Relaxed crystal structures

LuBi (Fm-3m), relaxed in r2SCAN:
{"group": "Fm-3m", "cell": {"a": 6.202}, "sites": [["Lu", "4a", 0, 0, 0], ["Bi", "4b", 0.5, 0.5, 0.5]]}

LuPt2In (Fm-3m), relaxed in r2SCAN:
{"group": "Fm-3m", "cell": {"a": 6.675}, "sites": [["Lu", "4a", 0, 0, 0], ["In", "4b", 0.5, 0.5, 0.5], ["Pt", "8c", 0.25, 0.25, 0.25]]}

LuAg2In (Fm-3m), relaxed in r2SCAN:
{"group": "Fm-3m", "cell": {"a": 6.861}, "sites": [["Lu", "4a", 0, 0, 0], ["In", "4b", 0.5, 0.5, 0.5], ["Ag", "8c", 0.25, 0.25, 0.25]]}

LuPd2Pb (Fm-3m), relaxed in r2SCAN:
{"group": "Fm-3m", "cell": {"a": 6.763}, "sites": [["Lu", "4a", 0, 0, 0], ["Pb", "4b", 0.5, 0.5, 0.5], ["Pd", "8c", 0.25, 0.25, 0.25]]}

LuAu2Zn (Fm-3m), relaxed in r2SCAN:
{"group": "Fm-3m", "cell": {"a": 6.679}, "sites": [["Lu", "4a", 0, 0, 0], ["Zn", "4b", 0.5, 0.5, 0.5], ["Au", "8c", 0.25, 0.25, 0.25]]}

LuMgAu2 (Fm-3m), relaxed in r2SCAN:
{"group": "Fm-3m", "cell": {"a": 6.795}, "sites": [["Lu", "4a", 0, 0, 0], ["Mg", "4b", 0.5, 0.5, 0.5], ["Au", "8c", 0.25, 0.25, 0.25]]}

LuMgPt2 (Fm-3m), relaxed in r2SCAN:
{"group": "Fm-3m", "cell": {"a": 6.591}, "sites": [["Lu", "4a", 0, 0, 0], ["Mg", "4b", 0.5, 0.5, 0.5], ["Pt", "8c", 0.25, 0.25, 0.25]]}

LuAg2Zn (Fm-3m), relaxed in r2SCAN:
{"group": "Fm-3m", "cell": {"a": 6.68}, "sites": [["Lu", "4a", 0, 0, 0], ["Zn", "4b", 0.5, 0.5, 0.5], ["Ag", "8c", 0.25, 0.25, 0.25]]}

Lu2AuIn (Fm-3m), relaxed in r2SCAN:
{"group": "Fm-3m", "cell": {"a": 7.187}, "sites": [["In", "4a", 0, 0, 0], ["Au", "4b", 0.5, 0.5, 0.5], ["Lu", "8c", 0.25, 0.25, 0.25]]}
